Relaxed structures: R-3m PdCoO2(0001) on P6/mmm BaAg5(0001)

13 cells of PdCoO2(0001) on 3 of BaAg5(0001), with [7-5-20] along [1-100]; the film is strained by −0.7% and −0.7% in the plane and +0.5% along its normal. The learned potential PET-MAD placed the film on the substrate, for up to three pairs of terminations. DFT then relaxed up to 6 Å on each side of the interface, with the rest of the substrate held and the rest of the film rigid, and the same atoms of each slab alone.

The interface (45 Ag, 9 Ba, 26 Co, 52 O and 26 Pd atoms), relaxed in r2SCAN+rVV10:
158
Lattice="0 10.0891 0 -8.7374 -5.0446 0 0 0 38.4" pbc="T T F"
Ag -7.286 -2.521 7.595
Ag -4.372 -2.519 7.596
Ag -2.917 0.004 7.597
Ag -7.285 2.525 7.596
Ag -4.374 2.524 7.595
Ag -1.46 2.525 7.596
Ag -5.829 5.048 7.597
Ag -0.004 5.048 7.597
Ag -1.461 7.569 7.595
Ba -8.736 -5.043 9.692
Ba -5.824 0.001 9.692
Ba -2.912 5.046 9.692
Ag -5.824 -3.359 9.842
Ag -8.733 -1.677 9.842
Ag -2.908 -1.677 9.842
Ag -2.912 1.686 9.842
Ag -5.821 3.367 9.842
Ag 0.001 6.73 9.842
Ag -7.281 -2.522 12.092
Ag -4.369 -2.522 12.092
Ag -2.912 0 12.092
Ag -7.281 2.522 12.092
Ag -4.369 2.522 12.092
Ag -1.456 2.522 12.092
Ag -5.825 5.045 12.092
Ag 0 5.045 12.092
Ag -1.456 7.567 12.092
Ag -8.717 -1.701 14.336
Ba -5.841 0.006 14.312
Ba -0.006 0.004 14.328
Ba -2.907 5.026 14.325
Ag -2.93 -1.683 14.38
Ag -2.945 1.65 14.367
Ag -5.829 3.377 14.386
Ag -5.809 6.712 14.382
Ag -0.015 6.764 14.364
Ag -7.317 -2.54 16.622
Ag -1.47 2.541 16.579
Ag -0.019 5.027 16.564
Ag -4.403 -2.496 16.661
Ag -2.892 0.005 16.664
Ag -7.267 2.462 16.66
Ag -4.363 2.529 16.666
Ag -5.88 5.029 16.684
Ag -1.476 7.558 16.651
Ag -0.107 3.388 18.825
Ag -6.083 -3.366 18.944
Ba -5.7 -0.107 18.893
Ag -8.718 1.483 18.852
Ag -2.808 1.817 18.88
Ba -8.709 4.854 18.926
Ba -3.162 5.277 18.883
Ag -2.843 -1.594 18.958
Ag -5.811 3.223 18.951
O -8.004 -4.034 20.936
O -6.01 -2.121 20.902
O -3.998 -0.203 20.901
O -1.971 1.744 20.938
O -4.671 2.53 20.903
O -7.347 3.322 20.877
O -5.319 5.246 20.867
O -0.629 6.396 20.941
O -3.302 7.171 20.887
O -1.324 9.117 20.911
O -8.697 -1.357 20.973
O -6.714 0.601 20.964
O -2.613 4.423 20.995
Co -7.565 -2.513 21.932
Co -2.876 -1.359 21.918
Co -5.561 -0.576 21.936
Co -8.256 0.201 21.943
Co -0.855 0.585 21.924
Co -3.548 1.354 21.908
Co -6.239 2.149 21.915
Co -4.215 4.068 21.918
Co -6.89 4.863 21.899
Co -2.192 6.014 21.933
Co -4.879 6.796 21.897
Co -0.183 7.96 21.904
Co -1.517 3.283 21.952
O -6.433 -3.684 22.875
O -4.438 -1.749 22.876
O -7.124 -0.964 22.898
O -2.429 0.19 22.878
O -5.118 0.98 22.88
O -7.805 1.768 22.884
O -0.392 2.12 22.897
O -3.108 2.895 22.89
O -5.785 3.698 22.867
O -8.459 4.467 22.869
O -1.081 4.85 22.905
O -3.771 5.632 22.876
O -1.747 7.576 22.878
Pd -6.444 -3.685 24.869
Pd -4.436 -1.746 24.871
Pd -7.124 -0.968 24.88
Pd -2.422 0.193 24.872
Pd -5.113 0.974 24.872
Pd -7.801 1.757 24.874
Pd -0.4 2.129 24.88
Pd -3.099 2.905 24.876
Pd -5.781 3.693 24.867
Pd -8.465 4.465 24.867
Pd -1.077 4.851 24.883
Pd -3.765 5.63 24.87
Pd -1.747 7.57 24.872
O -6.452 -3.684 26.87
O -4.435 -1.744 26.87
O -7.124 -0.968 26.87
O -2.419 0.196 26.87
O -5.107 0.972 26.87
O -7.796 1.748 26.87
O -0.403 2.136 26.87
O -3.091 2.912 26.87
O -5.78 3.688 26.87
O -8.468 4.464 26.87
O -1.075 4.852 26.87
O -3.763 5.629 26.87
O -1.747 7.569 26.87
Co -8.021 -4.073 27.834
Co -6.005 -2.133 27.834
Co -8.693 -1.357 27.834
Co -3.988 -0.193 27.834
Co -6.677 0.583 27.834
Co -1.972 1.747 27.834
Co -4.66 2.523 27.834
Co -7.349 3.3 27.834
Co -2.644 4.464 27.834
Co -5.332 5.24 27.834
Co -0.628 6.404 27.834
Co -3.316 7.18 27.834
Co -1.3 9.12 27.834
O -7.572 -2.521 28.78
O -2.868 -1.357 28.78
O -5.556 -0.581 28.78
O -8.245 0.195 28.78
O -0.851 0.583 28.78
O -3.54 1.359 28.78
O -6.228 2.135 28.78
O -1.523 3.299 28.78
O -4.212 4.075 28.78
O -6.9 4.852 28.78
O -2.196 6.016 28.78
O -4.884 6.792 28.78
O -0.179 7.956 28.78
Pd -7.561 -2.511 30.85
Pd -2.856 -1.347 30.85
Pd -5.545 -0.57 30.85
Pd -8.233 0.206 30.85
Pd -0.84 0.594 30.85
Pd -3.528 1.37 30.85
Pd -6.217 2.146 30.85
Pd -1.512 3.31 30.85
Pd -4.2 4.086 30.85
Pd -6.889 4.862 30.85
Pd -2.184 6.026 30.85
Pd -4.872 6.802 30.85
Pd -0.168 7.966 30.85

The strained slab of R-3m PdCoO2(0001) alone (26 Co, 52 O and 26 Pd atoms), relaxed in r2SCAN+rVV10:
104
Lattice="0 10.0891 0 -8.7374 -5.0446 0 0 0 23.04" pbc="T T F"
O -8.031 -4.077 6.585
O -6.015 -2.137 6.585
O -8.704 -1.361 6.585
O -3.999 -0.197 6.585
O -6.687 0.579 6.585
O -1.982 1.744 6.585
O -4.671 2.52 6.585
O -7.359 3.296 6.585
O -2.654 4.46 6.585
O -5.343 5.236 6.585
O -0.638 6.4 6.585
O -3.326 7.176 6.585
O -1.31 9.116 6.585
Co -7.584 -2.525 7.472
Co -2.879 -1.36 7.472
Co -5.567 -0.584 7.472
Co -8.256 0.192 7.472
Co -0.862 0.58 7.472
Co -3.551 1.356 7.472
Co -6.239 2.132 7.472
Co -1.535 3.296 7.472
Co -4.223 4.072 7.472
Co -6.912 4.848 7.472
Co -2.207 6.012 7.472
Co -4.895 6.788 7.472
Co -0.19 7.953 7.472
O -6.463 -3.689 8.466
O -4.447 -1.749 8.466
O -7.135 -0.972 8.466
O -2.43 0.192 8.466
O -5.119 0.968 8.466
O -7.808 1.744 8.466
O -0.414 2.132 8.466
O -3.103 2.908 8.466
O -5.791 3.684 8.466
O -8.48 4.46 8.466
O -1.086 4.848 8.466
O -3.775 5.624 8.466
O -1.758 7.564 8.466
Pd -6.463 -3.689 10.444
Pd -4.447 -1.749 10.444
Pd -7.135 -0.973 10.444
Pd -2.43 0.192 10.444
Pd -5.119 0.968 10.444
Pd -7.807 1.744 10.444
Pd -0.414 2.132 10.444
Pd -3.102 2.908 10.444
Pd -5.791 3.684 10.444
Pd -8.479 4.46 10.444
Pd -1.086 4.848 10.444
Pd -3.775 5.624 10.444
Pd -1.758 7.564 10.444
O -6.464 -3.69 12.445
O -4.448 -1.75 12.445
O -7.136 -0.974 12.445
O -2.431 0.19 12.445
O -5.12 0.967 12.445
O -7.808 1.743 12.445
O -0.415 2.131 12.445
O -3.103 2.907 12.445
O -5.792 3.683 12.445
O -8.48 4.459 12.445
O -1.087 4.847 12.445
O -3.776 5.623 12.445
O -1.759 7.563 12.445
Co -8.033 -4.079 13.409
Co -6.017 -2.139 13.409
Co -8.705 -1.362 13.409
Co -4.001 -0.198 13.409
Co -6.689 0.578 13.409
Co -1.984 1.742 13.409
Co -4.673 2.518 13.409
Co -7.361 3.294 13.409
Co -2.656 4.458 13.409
Co -5.345 5.234 13.409
Co -0.64 6.398 13.409
Co -3.329 7.175 13.409
Co -1.312 9.115 13.409
O -7.585 -2.527 14.354
O -2.88 -1.363 14.354
O -5.568 -0.587 14.354
O -8.257 0.19 14.354
O -0.864 0.578 14.354
O -3.552 1.354 14.354
O -6.24 2.13 14.354
O -1.536 3.294 14.354
O -4.224 4.07 14.354
O -6.913 4.846 14.354
O -2.208 6.01 14.354
O -4.896 6.786 14.354
O -0.191 7.95 14.354
Pd -7.573 -2.516 16.425
Pd -2.869 -1.352 16.425
Pd -5.557 -0.576 16.425
Pd -8.245 0.2 16.425
Pd -0.852 0.588 16.425
Pd -3.541 1.364 16.425
Pd -6.229 2.14 16.425
Pd -1.524 3.304 16.425
Pd -4.213 4.081 16.425
Pd -6.901 4.857 16.425
Pd -2.196 6.021 16.425
Pd -4.885 6.797 16.425
Pd -0.18 7.961 16.425

The interface (45 Ag, 9 Ba, 26 Co, 52 O and 26 Pd atoms), relaxed in r2SCAN+rVV10:
158
Lattice="0 10.0891 0 -8.7374 -5.0446 0 0 0 38.4" pbc="T T F"
Ag -7.286 -2.521 7.442
Ag -4.372 -2.519 7.443
Ag -2.917 0.004 7.444
Ag -7.285 2.525 7.443
Ag -4.374 2.524 7.442
Ag -1.46 2.525 7.443
Ag -5.829 5.048 7.444
Ag -0.004 5.048 7.444
Ag -1.461 7.569 7.442
Ba -8.736 -5.043 9.54
Ba -5.824 0.001 9.54
Ba -2.912 5.046 9.54
Ag -5.824 -3.359 9.689
Ag -8.733 -1.677 9.689
Ag -2.908 -1.677 9.689
Ag -2.912 1.686 9.689
Ag -5.821 3.367 9.689
Ag 0.001 6.73 9.689
Ag -7.281 -2.522 11.939
Ag -4.369 -2.522 11.939
Ag -2.912 0 11.939
Ag -7.281 2.522 11.939
Ag -4.369 2.522 11.939
Ag -1.456 2.522 11.939
Ag -5.825 5.045 11.939
Ag 0 5.045 11.939
Ag -1.456 7.567 11.939
Ba -5.823 0.003 14.229
Ba -0.001 0.001 14.233
Ag -2.923 1.709 14.193
Ag -5.819 3.381 14.216
Ag -0.003 3.354 14.198
Ag -5.8 6.728 14.23
Ag -0.015 6.724 14.222
Ag -2.903 8.377 14.23
Ba -2.909 5.044 14.263
Ag -2.886 0.037 16.424
Ag -7.29 -2.535 16.454
Ag -8.729 -0.049 16.472
Ag -7.26 2.498 16.459
Ag -4.361 2.544 16.483
Ag -1.469 2.521 16.466
Ag -5.796 5.054 16.543
Ag -4.334 7.569 16.545
Ag -1.425 7.561 16.55
Ba -5.757 -0.053 18.566
Ba -8.647 4.954 18.592
Ba -2.95 5.17 18.674
Ag -5.98 -3.254 18.811
Ag -2.817 -1.37 18.785
Ag -8.53 1.468 18.761
Ag -2.899 1.748 18.774
Ag -5.821 3.234 18.797
Ag -0.083 3.215 18.773
Pd -7.811 -3.32 20.989
Pd -8.459 -0.528 21.046
Pd -3.797 0.446 20.996
Pd -6.534 1.396 20.988
Pd -1.675 2.482 21.039
Pd -4.365 3.128 21.029
Pd -7.153 4.016 21.041
Pd -5.81 -1.536 21.055
Pd -1.233 -0.282 21.054
Pd -5.143 5.817 21.087
Pd -0.505 7.189 21.144
Pd -2.385 5.151 21.189
Pd -3.208 7.795 21.155
O -7.827 -3.38 23.177
O -5.803 -1.422 23.2
O -8.494 -0.646 23.186
O -1.098 -0.265 23.206
O -3.806 0.504 23.178
O -6.474 1.277 23.181
O -1.768 2.454 23.182
O -4.452 3.231 23.187
O -7.169 4.007 23.2
O -5.127 5.923 23.215
O -0.444 7.115 23.231
O -3.124 7.862 23.234
O -2.452 5.165 23.268
Co -7.377 -1.818 24.148
Co -3.343 2.058 24.147
Co -6.031 2.836 24.149
Co -4.694 -2.601 24.173
Co -2.678 -0.651 24.161
Co -5.361 0.124 24.152
Co -8.04 0.897 24.16
Co -0.651 1.285 24.153
Co -8.722 3.622 24.173
Co -1.319 3.994 24.173
Co -4.02 4.767 24.185
Co -6.713 5.551 24.159
Co -2.001 6.717 24.199
O -6.266 -2.983 25.131
O -4.244 -1.04 25.134
O -6.927 -0.269 25.13
O -2.225 0.898 25.127
O -4.91 1.675 25.126
O -7.593 2.449 25.133
O -0.198 2.832 25.129
O -2.89 3.597 25.14
O -5.595 4.382 25.135
O -8.274 5.173 25.136
O -0.866 5.549 25.146
O -1.555 8.28 25.145
O -3.579 6.325 25.152
Pd -6.255 -2.983 27.129
Pd -4.239 -1.043 27.129
Pd -6.927 -0.267 27.129
Pd -2.223 0.897 27.129
Pd -4.911 1.673 27.129
Pd -7.599 2.449 27.129
Pd -0.206 2.837 27.129
Pd -2.895 3.614 27.129
Pd -5.583 4.39 27.129
Pd -8.272 5.166 27.129
Pd -0.878 5.554 27.129
Pd -3.567 6.33 27.129
Pd -1.551 8.27 27.129
O -6.254 -2.981 29.091
O -4.238 -1.04 29.091
O -6.926 -0.264 29.091
O -2.222 0.9 29.091
O -4.91 1.676 29.091
O -7.599 2.452 29.091
O -0.205 2.84 29.091
O -2.894 3.616 29.091
O -5.582 4.392 29.091
O -8.271 5.168 29.091
O -0.877 5.556 29.091
O -3.566 6.332 29.091
O -1.55 8.273 29.091
Co -7.824 -3.368 30.085
Co -5.807 -1.428 30.085
Co -8.496 -0.652 30.085
Co -1.103 -0.264 30.085
Co -3.791 0.512 30.085
Co -6.479 1.288 30.085
Co -1.775 2.452 30.085
Co -4.463 3.228 30.085
Co -7.152 4.004 30.085
Co -2.447 5.168 30.085
Co -5.135 5.945 30.085
Co -0.43 7.109 30.085
Co -3.119 7.885 30.085
O -4.687 -2.592 30.959
O -7.375 -1.816 30.959
O -2.671 -0.652 30.959
O -5.359 0.124 30.959
O -8.048 0.9 30.959
O -0.654 1.288 30.959
O -3.343 2.064 30.959
O -6.031 2.84 30.959
O -8.72 3.616 30.959
O -1.327 4.004 30.959
O -4.015 4.78 30.959
O -6.703 5.556 30.959
O -1.999 6.721 30.959

The strained slab of R-3m PdCoO2(0001) alone (26 Co, 52 O and 26 Pd atoms), relaxed in r2SCAN+rVV10:
104
Lattice="0 10.0891 0 -8.7374 -5.0446 0 0 0 23.04" pbc="T T F"
Pd -7.831 -3.365 6.603
Pd -5.815 -1.425 6.603
Pd -8.504 -0.649 6.603
Pd -1.111 -0.261 6.603
Pd -3.799 0.515 6.603
Pd -6.487 1.291 6.603
Pd -1.783 2.455 6.603
Pd -4.471 3.231 6.603
Pd -7.159 4.007 6.603
Pd -2.455 5.171 6.603
Pd -5.143 5.948 6.603
Pd -0.438 7.112 6.603
Pd -3.127 7.888 6.603
O -7.826 -3.374 8.655
O -5.81 -1.433 8.655
O -8.498 -0.657 8.655
O -1.105 -0.269 8.655
O -3.794 0.507 8.655
O -6.482 1.283 8.655
O -1.777 2.447 8.655
O -4.466 3.223 8.655
O -7.154 3.999 8.655
O -2.449 5.163 8.655
O -5.137 5.939 8.655
O -0.433 7.104 8.655
O -3.121 7.88 8.655
Co -4.69 -2.598 9.62
Co -7.378 -1.822 9.62
Co -2.674 -0.658 9.62
Co -5.362 0.119 9.62
Co -8.05 0.895 9.62
Co -0.657 1.283 9.62
Co -3.346 2.059 9.62
Co -6.034 2.835 9.62
Co -8.723 3.611 9.62
Co -1.329 3.999 9.62
Co -4.018 4.775 9.62
Co -6.706 5.551 9.62
Co -2.002 6.715 9.62
O -6.258 -2.986 10.592
O -4.242 -1.046 10.592
O -6.93 -0.27 10.592
O -2.225 0.895 10.592
O -4.913 1.671 10.592
O -7.602 2.447 10.592
O -0.209 2.835 10.592
O -2.897 3.611 10.592
O -5.586 4.387 10.592
O -8.274 5.163 10.592
O -0.881 5.551 10.592
O -3.569 6.327 10.592
O -1.553 8.267 10.592
Pd -6.257 -2.984 12.593
Pd -4.241 -1.044 12.593
Pd -6.929 -0.268 12.593
Pd -2.224 0.896 12.593
Pd -4.913 1.672 12.593
Pd -7.601 2.448 12.593
Pd -0.208 2.836 12.593
Pd -2.896 3.613 12.593
Pd -5.585 4.389 12.593
Pd -8.273 5.165 12.593
Pd -0.88 5.553 12.593
Pd -3.568 6.329 12.593
Pd -1.552 8.269 12.593
O -6.256 -2.982 14.555
O -4.24 -1.041 14.555
O -6.928 -0.265 14.555
O -2.223 0.899 14.555
O -4.912 1.675 14.555
O -7.6 2.451 14.555
O -0.207 2.839 14.555
O -2.896 3.615 14.555
O -5.584 4.391 14.555
O -8.272 5.167 14.555
O -0.879 5.555 14.555
O -3.568 6.331 14.555
O -1.551 8.272 14.555
Co -7.825 -3.369 15.55
Co -5.809 -1.429 15.55
Co -8.497 -0.653 15.55
Co -1.104 -0.265 15.55
Co -3.793 0.511 15.55
Co -6.481 1.287 15.55
Co -1.776 2.451 15.55
Co -4.465 3.227 15.55
Co -7.153 4.003 15.55
Co -2.448 5.168 15.55
Co -5.137 5.944 15.55
Co -0.432 7.108 15.55
Co -3.12 7.884 15.55
O -4.689 -2.594 16.423
O -7.377 -1.817 16.423
O -2.672 -0.653 16.423
O -5.361 0.123 16.423
O -8.049 0.899 16.423
O -0.656 1.287 16.423
O -3.345 2.063 16.423
O -6.033 2.839 16.423
O -8.721 3.615 16.423
O -1.328 4.003 16.423
O -4.017 4.779 16.423
O -6.705 5.555 16.423
O -2 6.72 16.423

The interface (45 Ag, 9 Ba, 26 Co, 52 O and 26 Pd atoms), relaxed in r2SCAN+rVV10:
158
Lattice="0 10.0891 0 -8.7374 -5.0446 0 0 0 38.4" pbc="T T F"
Ba -8.735 -5.037 7.394
Ba -5.823 0.008 7.394
Ba -2.91 5.052 7.394
Ag -5.831 -3.357 7.583
Ag -8.732 -1.671 7.578
Ag -2.907 -1.671 7.578
Ag -2.918 1.688 7.583
Ag -5.819 3.373 7.578
Ag -0.006 6.732 7.583
Ag -7.276 -2.517 9.856
Ag -4.365 -2.518 9.852
Ag -8.727 0 9.858
Ag -2.902 0 9.858
Ag -7.277 2.526 9.852
Ag -4.364 2.528 9.856
Ag -1.452 2.526 9.852
Ag -5.814 5.045 9.858
Ag -1.451 7.572 9.856
Ag -5.825 -3.363 12.128
Ag -2.912 -1.681 12.128
Ba -5.825 0 12.128
Ba 0 0 12.128
Ag -2.912 1.682 12.128
Ag -5.825 3.363 12.128
Ag 0 3.363 12.128
Ba -2.912 5.045 12.128
Ag 0 6.726 12.128
Ag -4.377 -2.501 14.341
Ag -1.427 7.556 14.311
Ag -8.688 -0.049 14.373
Ag -4.313 2.508 14.449
Ag -1.414 2.498 14.42
Ag -5.788 5.02 14.39
Ag -7.259 -2.539 14.468
Ag -2.885 -0.015 14.471
Ag -7.21 2.468 14.457
Ba -8.657 4.883 16.519
Ag -5.558 6.626 16.646
Ag -0.219 6.565 16.581
Ag -2.861 8.024 16.604
Ba -5.768 -0.015 16.668
Ag -2.765 1.827 16.759
Ag -5.519 3.511 16.76
Ag -0.131 3.453 16.753
Ba -2.911 4.644 18.561
Ag -2.713 -0.144 18.758
Ag -7.24 2.741 18.832
Ag -4.29 -2.449 18.923
Ag -7.003 -2.015 18.892
Ag -8.423 0.306 18.93
Ag -0.62 1.678 18.909
Ag -4.608 1.825 18.949
Ag -6.328 5.359 18.925
Ag -1.303 7.667 18.895
Pd -0.816 -0.278 20.939
Pd -7.574 -3.496 21.124
Pd -5.514 -1.439 21.142
Pd -6.21 1.244 21.075
Pd -2.014 5.246 21.109
Pd -4.792 5.989 21.129
Pd -8.143 -0.833 21.219
Pd -3.557 0.563 21.18
Pd -1.563 2.465 21.221
Pd -4.167 3.279 21.155
Pd -6.803 4.002 21.181
Pd -0.034 7.107 21.167
Pd -2.794 7.943 21.16
O -7.485 -3.406 23.249
O -0.764 -0.301 23.216
O -6.143 1.252 23.239
O -0.087 7.07 23.247
O -2.777 7.849 23.245
O -5.469 -1.46 23.251
O -8.166 -0.696 23.274
O -3.454 0.484 23.257
O -1.449 2.43 23.281
O -4.118 3.212 23.279
O -6.806 3.966 23.257
O -2.115 5.125 23.277
O -4.783 5.904 23.257
Co -7.035 -1.861 24.221
Co -2.322 -0.684 24.204
Co -5.024 0.089 24.214
Co -7.704 0.866 24.215
Co -0.315 1.243 24.208
Co -3.009 2.031 24.229
Co -5.694 2.801 24.217
Co -8.384 3.586 24.204
Co -0.992 3.971 24.236
Co -3.673 4.748 24.233
Co -6.36 5.523 24.215
Co -1.658 6.685 24.216
Co -4.344 7.465 24.212
O -5.909 -3.017 25.187
O -8.603 -2.249 25.193
O -3.896 -1.072 25.185
O -6.588 -0.301 25.188
O -1.881 0.859 25.186
O -4.577 1.638 25.191
O -7.263 2.416 25.185
O -2.558 3.58 25.203
O -5.248 4.356 25.193
O -7.934 5.131 25.182
O -0.537 5.527 25.193
O -3.223 6.306 25.192
O -1.209 8.242 25.181
Pd -5.911 -3.018 27.183
Pd -8.6 -2.241 27.183
Pd -3.895 -1.077 27.183
Pd -6.583 -0.301 27.183
Pd -1.879 0.863 27.183
Pd -4.567 1.639 27.183
Pd -7.255 2.415 27.183
Pd -2.551 3.579 27.183
Pd -5.239 4.355 27.183
Pd -7.928 5.131 27.183
Pd -0.534 5.519 27.183
Pd -3.223 6.295 27.183
Pd -1.206 8.236 27.183
O -5.91 -3.015 29.146
O -8.599 -2.239 29.146
O -3.894 -1.075 29.146
O -6.582 -0.299 29.146
O -1.878 0.865 29.146
O -4.566 1.641 29.146
O -7.255 2.418 29.146
O -2.55 3.582 29.146
O -5.238 4.358 29.146
O -7.927 5.134 29.146
O -0.533 5.522 29.146
O -3.222 6.298 29.146
O -1.206 8.238 29.146
Co -7.48 -3.403 30.14
Co -5.463 -1.463 30.14
Co -8.152 -0.686 30.14
Co -0.759 -0.298 30.14
Co -3.447 0.478 30.14
Co -6.135 1.254 30.14
Co -1.431 2.418 30.14
Co -4.119 3.194 30.14
Co -6.808 3.97 30.14
Co -2.103 5.134 30.14
Co -4.791 5.91 30.14
Co -0.086 7.074 30.14
Co -2.775 7.851 30.14
O -7.032 -1.851 31.013
O -2.327 -0.687 31.013
O -5.015 0.089 31.013
O -7.704 0.866 31.013
O -0.31 1.254 31.013
O -2.999 2.03 31.013
O -5.687 2.806 31.013
O -8.376 3.582 31.013
O -0.982 3.97 31.013
O -3.671 4.746 31.013
O -6.359 5.522 31.013
O -1.655 6.686 31.013
O -4.343 7.462 31.013
